Relaxed structures: amorphous Si93Y7 oxynitride with 27% N

A learned potential made each cell by melting and quenching, and set its density. DFT then relaxed only the atoms.

A cell of the glass (N14O38Si28Y2), relaxed in r2SCAN:
82
Lattice="10.3046 0 0 0 10.3046 0 0 0 10.3046" pbc="T T T"
N 9.623 5.472 0.011
Si 1.62 7.751 0.011
O 6.526 9.099 0.011
N 3.229 8.524 0.208
Si 4.716 1.892 0.525
N 8.629 0.363 0.655
O 3.134 2.012 0.656
O 5.472 3.259 0.656
O 4.712 6.339 0.969
O 0.979 0.975 1.134
Si 7.689 9.255 1.169
O 9.661 2.926 1.501
Si 8.838 6.13 1.461
Si 9.793 1.246 1.589
O 7.631 5.131 1.646
O 1.271 8.083 1.597
Y 7.258 3.134 1.698
O 5.183 0.944 1.808
N 8.429 7.802 1.769
Si 2.347 1.394 1.9
Si 2.808 8.717 1.894
O 2.776 10.226 2.479
Si 4.439 6.281 2.58
O 7.011 9.599 2.621
O 3.629 4.934 2.972
Si 5.911 0.363 3.098
O 9.679 0.885 3.137
O 2.447 2.464 3.108
O 9.597 6.166 3.062
N 3.743 7.815 3.052
O 5.834 6.255 3.442
Si 8.852 7.603 3.499
O 6.757 1.67 3.584
Si 2.898 3.823 3.949
O 8.488 3.408 4.106
O 9.709 8.832 4.112
O 5.029 9.979 4.238
Si 9.793 0.107 4.55
O 1.546 4.44 4.546
Si 4.157 8.621 4.554
Si 7.732 2.178 4.827
Si 6.228 6.538 4.978
N 7.916 7.103 5.004
Y 9.881 4.667 5.116
N 4.002 3.371 5.212
O 2.805 9.087 5.28
N 8.629 0.928 5.523
N 0.739 0.539 5.631
N 5.056 7.631 5.675
O 6.726 2.726 5.926
O 6.115 5.205 5.898
Si 5.485 3.722 6.07
Si 2.17 10.194 6.261
O 3.268 1.027 6.607
Si 9.879 1.402 6.689
Si 3.514 2.62 6.728
Si 8.32 7.475 6.693
N 10.049 3.074 6.812
O 9.423 8.636 6.885
Si 5.332 7.849 7.399
O 4.86 3.183 7.481
O 2.334 3.266 7.54
O 8.967 6.234 7.535
O 6.938 7.652 7.484
O 1.683 9.376 7.588
Si 0.86 3.687 7.93
O 0.824 5.328 7.945
O 5.112 9.349 7.934
Si 0.125 9.237 8.058
N 9.853 0.573 8.267
O 7.293 0.452 8.513
O 4.619 6.91 8.549
Si 10.07 6.242 8.794
Si 5.959 10.094 9.098
N 0.27 7.896 9.211
Si 8.533 1.143 9.31
O 0.678 3.283 9.492
O 4.991 0.959 9.564
N 8.312 2.77 9.674
O 2.367 6.315 9.945
Si 3.894 6.983 10.017
Si 9.609 3.645 10.252

A cell of the glass (N14O38Si28Y2), relaxed in r2SCAN:
82
Lattice="10.3046 0 0 0 10.3046 0 0 0 10.3046" pbc="T T T"
O 6.281 7.919 0.115
N 1.033 8.12 0.111
O 2.33 5.944 0.338
Si 1.032 9.806 0.277
O 6.719 2.201 0.42
N 1.685 3.177 0.424
Si 2.894 4.458 0.448
O 8.152 9.736 0.513
O 2.343 0.36 0.641
Si 5.59 1.031 0.714
O 8.541 6.917 0.765
O 4.226 1.895 0.881
N 8.919 4.126 0.932
Si 7.622 8.216 0.946
Si 9.072 0.733 0.958
Si 2.61 1.858 1.172
Si 1.444 6.93 1.29
Si 7.641 3.065 1.493
O 0.083 10.286 1.525
Si 9.089 5.686 1.723
O 3.6 4.359 1.966
O 5.99 0.31 2.187
N 8.512 1.762 2.213
N 0.339 6.083 2.22
O 2.366 7.716 2.429
O 7.261 8.322 2.533
O 6.599 3.664 2.618
O 2.456 2.207 2.768
O 8.299 5.626 3.142
Si 3.269 3.518 3.343
Si 6.736 9.634 3.282
Si 8.571 1.572 3.882
Si 1.906 8.118 3.911
O 0.285 8.5 3.925
Si 6.202 3.403 4.179
N 8.228 10.215 4.19
N 4.556 2.93 4.351
O 2.886 9.324 4.351
O 2.475 4.456 4.457
Y 9.706 6.297 4.466
O 5.679 9.247 4.467
O 9.932 2.143 4.575
O 7.234 2.19 4.647
O 1.81 6.836 4.991
Si 9.524 9.284 4.953
O 6.592 4.59 5.235
Si 4.221 9.479 5.288
O 2.207 1.804 5.365
Si 0.66 1.551 5.73
Si 3.791 2.057 5.746
O 0.256 10.276 5.737
Si 2.204 5.403 5.752
N 8.757 8.088 5.784
N 4.57 0.617 6.07
O 4.049 8.184 6.244
O 0.677 4.871 6.301
Y 6.883 0.159 6.439
Si 7.106 4.778 6.776
O 8.541 3.978 6.908
O 3.716 3.068 7.033
N 3.352 5.709 7.041
O 7.505 6.262 7.151
N 0.32 2.219 7.275
Si 8.117 7.755 7.329
Si 10.116 3.852 7.364
Si 3.394 7.438 7.525
O 8.472 0.768 7.631
O 5.85 4.37 7.726
Si 4.212 4.379 7.847
O 1.815 7.804 7.764
N 6.821 8.745 7.845
O 9.458 7.64 8.309
Si 9.842 1.062 8.4
Si 0.579 8.283 8.738
O 4.313 7.937 8.768
O 0.01 4.289 8.911
N 0.48 10.01 8.926
Si 5.726 8.736 9.135
O 3.871 4.309 9.437
O 5.447 10.27 9.78
N 9.583 1.803 9.969
Si 10.244 3.374 10.294

A cell of the glass (N14O38Si28Y2), relaxed in r2SCAN:
82
Lattice="10.3046 0 0 0 10.3046 0 0 0 10.3046" pbc="T T T"
O 3.308 1.843 0.004
Y 8.453 2.368 0.084
O 3.365 6.705 0.235
N 7.333 0.031 0.43
Si 1.964 5.752 0.517
Si 3.785 3.31 0.552
O 9.9 3.743 0.721
Si 5.744 9.85 0.789
N 2.268 4.051 0.922
O 5.48 8.259 1.035
O 0.359 1.43 1.256
Si 4.549 7 1.415
Si 0.839 3.084 1.466
N 5.454 5.569 1.483
O 5.027 3.08 1.625
O 1.188 6.372 1.782
O 4.907 0.308 2.014
N 0.128 8.856 1.969
Si 0.672 0.059 2.254
O 2.309 0.195 2.25
Si 5.979 4.229 2.419
O 7.621 4.52 2.654
O 3.651 7.453 2.667
Si 0.428 7.473 2.796
Si 3.624 0.478 3.087
O 0.928 3.138 3.081
O 9.415 6.566 3.29
O 0.175 0.518 3.765
Si 8.239 5.576 3.766
N 3.391 2.067 3.938
O 5.714 3.648 3.916
Si 3.214 7.891 4.165
Si 1.909 2.947 4.339
O 6.906 6.396 4.256
N 1.502 7.783 4.389
N 3.762 9.595 4.375
Si 4.762 2.683 4.795
O 2.318 4.495 4.767
O 6.145 8.779 4.817
O 8.742 4.823 5.123
N 4.205 6.661 5.081
O 5.525 1.26 5.24
Si 5.88 7.2 5.168
Si 0.004 0.79 5.311
Si 5.129 9.95 5.336
N 0.99 2.217 5.635
O 8.717 1.137 5.658
Si 3.47 5.161 5.707
O 4.399 3.811 5.969
Si 1.248 8.272 6.088
N 0.413 9.794 6.43
Si 8.823 4.656 6.72
O 6.118 7.124 6.774
O 2.678 8.356 6.853
O 0.498 7.064 6.954
O 5.118 9.651 6.968
Si 8.33 1.705 7.132
O 7.962 3.294 7.09
Si 0.752 2.858 7.215
O 2.75 5.609 7.152
N 0.152 4.448 7.255
O 8.251 5.895 7.581
Si 1.151 5.772 7.698
N 9.905 1.742 7.95
O 4.342 1.536 7.972
Si 0.348 0.146 8.061
N 7.237 0.772 8.129
O 2.103 2.85 8.115
Si 7.072 6.861 8.101
Si 5.506 0.424 8.153
Y 4.106 7.579 8.215
O 7.58 8.327 8.594
O 1.872 0.33 8.655
Si 2.911 1.601 8.764
N 5.895 6.306 9.108
O 9.595 9.794 9.11
O 1.313 5.952 9.311
Si 7.958 9.754 9.265
O 5.042 9.88 9.498
O 4.463 4.159 9.658
Si 5.83 4.982 10.097
O 7.038 3.909 10.207

A cell of the glass (N14O38Si28Y2), relaxed in r2SCAN:
82
Lattice="10.3046 0 0 0 10.3046 0 0 0 10.3046" pbc="T T T"
O 3.091 1.18 0.06
Si 7.191 1.716 0.091
Si 5.867 4.151 0.107
O 2.228 8.154 0.126
Si 7.573 6.711 0.33
O 6.811 8.272 0.385
O 7.14 3.275 0.554
O 0.805 6.046 1.086
O 0.052 1.984 1.161
O 4.709 3.978 1.244
O 5.017 9.949 1.32
N 7.391 0.701 1.462
Si 1.7 7.404 1.455
Si 6.573 9.482 1.538
O 8.135 6.363 1.767
O 3.1 6.913 2.119
O 0.756 8.24 2.418
Si 10.212 1.976 2.733
Si 4.888 3.935 2.857
Si 7.937 0.496 3.099
O 6.465 3.711 3.142
N 7.384 9.151 3.07
O 9.57 0.568 3.207
Y 9.321 7.277 3.223
O 4.018 2.608 3.289
O 1.385 2.21 3.37
O 9.219 3.151 3.36
O 3.107 0.016 3.612
O 4.484 5.313 3.634
Si 3.159 6.299 3.611
Si 2.868 1.618 3.812
O 1.949 5.292 3.834
Si 7.676 3.195 4.064
O 5.139 8.549 4.111
N 7.37 1.533 4.391
O 2.944 7.628 4.609
Si 6.701 8.474 4.563
Si 3.698 9.083 4.579
O 9.747 5.698 4.747
N 7.521 7.074 4.857
Y 1.017 4.157 5.187
O 7.746 4.201 5.326
O 2.706 1.937 5.402
Si 8.297 5.762 5.522
O 6.797 9.649 5.692
Si 7.159 0.894 6
O 3.785 9.876 6.014
Si 2.865 0.805 6.58
O 1.344 0.184 6.689
O 8.588 0.941 6.791
O 6.047 1.809 6.824
O 2.269 4.632 6.809
O 8.662 5.808 7.104
O 10.138 7.98 7.066
Si 0.769 9.236 7.591
N 3.519 1.739 7.876
Si 9.677 6.696 7.998
O 2.158 8.548 7.987
Si 5.194 2.317 8.14
O 6.014 7.172 8.082
Si 8.617 0.306 8.332
Si 2.315 5.156 8.325
N 7.3 9.656 8.481
N 0.775 5.867 8.629
O 10.072 9.918 8.646
N 5.378 4.007 8.689
N 3.591 6.325 8.734
Si 5.259 5.838 8.758
Si 6.119 8.644 8.803
O 0.918 2.045 9.021
Si 3.158 7.985 9.115
Si 2.516 2.246 9.206
N 4.501 9.113 9.213
N 8.576 1.666 9.401
O 2.6 3.872 9.368
N 5.651 1.447 9.612
N 8.959 6.701 9.602
Si 9.964 2.47 9.968
Si 10.239 5.611 10.102
Si 4.481 0.288 10.194
O 9.777 4.063 10.158
N 6.195 5.797 10.216

A cell of the glass (N14O38Si28Y2), relaxed in r2SCAN:
82
Lattice="10.3046 0 0 0 10.3046 0 0 0 10.3046" pbc="T T T"
O 2.734 1.076 0.209
O 5.3 1.429 0.392
O 0.39 2.359 0.484
O 7.894 1.351 0.708
Si 0.947 6.566 0.812
N 9.468 6.729 0.9
O 7.178 4.741 0.994
Y 9.155 3.977 1.143
Si 1.555 1.534 1.249
Si 6.49 1.028 1.441
O 0.715 0.131 1.534
O 1.494 7.953 1.536
O 0.977 5.276 1.876
O 6.244 9.841 2.16
Si 8.893 7.221 2.545
Si 0.827 9.131 2.505
O 7.259 7.458 2.636
O 2.111 2.129 2.667
O 6.462 2.067 2.663
O 9.606 8.676 2.832
O 9.15 3.4 3.124
O 4.438 8.052 3.07
Si 6.058 8.522 3.104
Si 0.975 5.574 3.486
O 2.21 6.614 3.731
N 9.591 6.112 3.767
Si 3.027 8.011 3.941
N 1.843 9.331 3.888
Si 6.389 2.297 4.234
Si 1.788 2.643 4.2
O 1.515 4.239 4.176
O 5.685 3.799 4.26
Si 9.308 2.93 4.635
O 0.366 1.978 4.704
N 6.277 8.625 4.84
O 5.571 1.026 4.866
N 7.832 2.247 5.169
O 2.966 2.393 5.3
Si 8.863 5.675 5.349
Si 5.696 4.814 5.508
N 7.085 5.841 5.489
N 3.134 8.231 5.644
Si 1.886 9.449 5.715
O 4.708 6.238 5.797
Si 6.079 10.081 5.773
N 9.522 4.171 5.853
Si 6.226 7.28 5.909
O 9.248 6.87 6.348
O 7.499 0.046 6.534
O 0.65 8.773 6.538
O 2.171 0.474 6.645
O 5.185 3.884 6.675
Si 3.17 6.918 6.717
Si 7.877 1.627 6.813
Si 2.694 2.048 6.934
O 4.88 9.902 6.85
N 1.61 6.225 7.017
Si 0.256 7.314 7.166
Si 10.142 3.4 7.373
O 6.188 7.89 7.415
N 1.569 3.236 7.465
N 9.276 1.965 7.702
O 6.624 2.064 7.75
Si 5.394 3.063 8.041
Si 4.879 8.788 8.03
N 3.998 2.021 8.23
N 3.763 7.51 8.203
Si 1.67 4.9 8.269
O 3.399 4.934 8.331
O 10.262 4.613 8.535
O 9.996 7.44 8.683
O 5.971 4.139 9.096
O 4.599 9.73 9.331
Si 3.575 6.211 9.367
O 7.436 6.494 9.411
Y 9.366 0.639 9.745
Si 4.133 0.984 9.656
N 1.921 6.015 9.847
Si 8.73 7.45 9.752
O 8.443 9.015 9.918
Si 6.39 5.378 10.073
O 4.913 6.133 10.301

A cell of the glass (N14O38Si28Y2), relaxed in r2SCAN:
82
Lattice="10.3046 0 0 0 10.3046 0 0 0 10.3046" pbc="T T T"
N 4.304 5.815 0.094
Si 8.585 5.179 0.398
O 7.195 5.99 0.36
O 1.818 6.069 0.398
O 1.482 1.435 0.546
N 9.097 0.964 0.569
Y 4.084 0.41 0.913
N 6.161 1.745 0.892
Si 3.062 5.358 1.196
N 3.617 8.485 1.188
O 2.553 3.835 1.339
Si 1.805 2.462 1.821
O 8.871 4.78 1.936
Si 9.314 1.364 2.259
Si 6.304 1.541 2.545
N 3.071 1.633 2.527
N 0.181 2.661 2.539
O 5.644 10.245 2.54
N 3.36 6.136 2.728
Si 3.078 7.925 2.707
O 7.887 1.788 2.943
O 1.443 7.86 2.96
Si 9.873 4.196 3.079
O 0.856 5.18 3.132
O 9.691 0.11 3.233
O 5.785 7.779 3.351
O 5.817 5.154 3.602
Si 0.844 6.65 3.826
Si 5.304 9.264 3.829
Si 3.817 2.235 3.919
N 5.508 2.167 3.888
Si 4.154 5.231 3.953
N 3.565 9.074 4.032
O 9.558 6.927 4.062
O 3.451 3.819 4.263
Si 5.962 6.57 4.427
N 9.125 4.334 4.708
Si 9.818 0.098 4.853
O 3.161 1.308 5.109
N 6.264 9.726 5.11
O 1.049 10.045 5.088
Si 8.781 6.055 5.197
O 4.499 6.298 5.184
Si 2.669 10.062 5.233
O 1.492 6.547 5.335
N 7.304 6.947 5.407
O 9.279 1.608 5.462
O 8.851 9.341 5.612
Y 6.657 1.586 5.673
Si 7.35 8.697 5.877
Si 9.457 3.193 5.991
O 9.531 6.222 6.632
O 0.614 3.294 6.715
Si 0.764 6.735 6.78
O 5.045 1.661 6.958
O 8.154 3.446 7.016
N 2.893 9.898 6.978
O 0.803 8.271 7.239
O 6.983 8.936 7.455
Si 3.857 0.871 7.642
O 1.417 5.927 7.996
Si 1.236 2.723 8.141
Si 1.914 9.022 8.142
O 2.717 1.996 8.175
O 0.075 1.668 8.566
Si 7.484 3.517 8.56
O 6.307 4.683 8.637
O 7.251 1.916 8.773
Si 6.074 9.127 8.785
O 2.864 7.995 8.942
O 4.709 10.249 8.86
O 1.174 3.862 9.294
N 5.495 7.619 9.279
O 1.036 9.782 9.325
Si 0.964 5.465 9.474
Si 5.877 5.945 9.699
O 8.476 3.839 9.786
O 7.063 9.843 9.843
Si 0.268 0.8 9.927
O 9.777 5.949 9.912
Si 3.936 7.546 10.09
Si 7.381 1.1 10.223
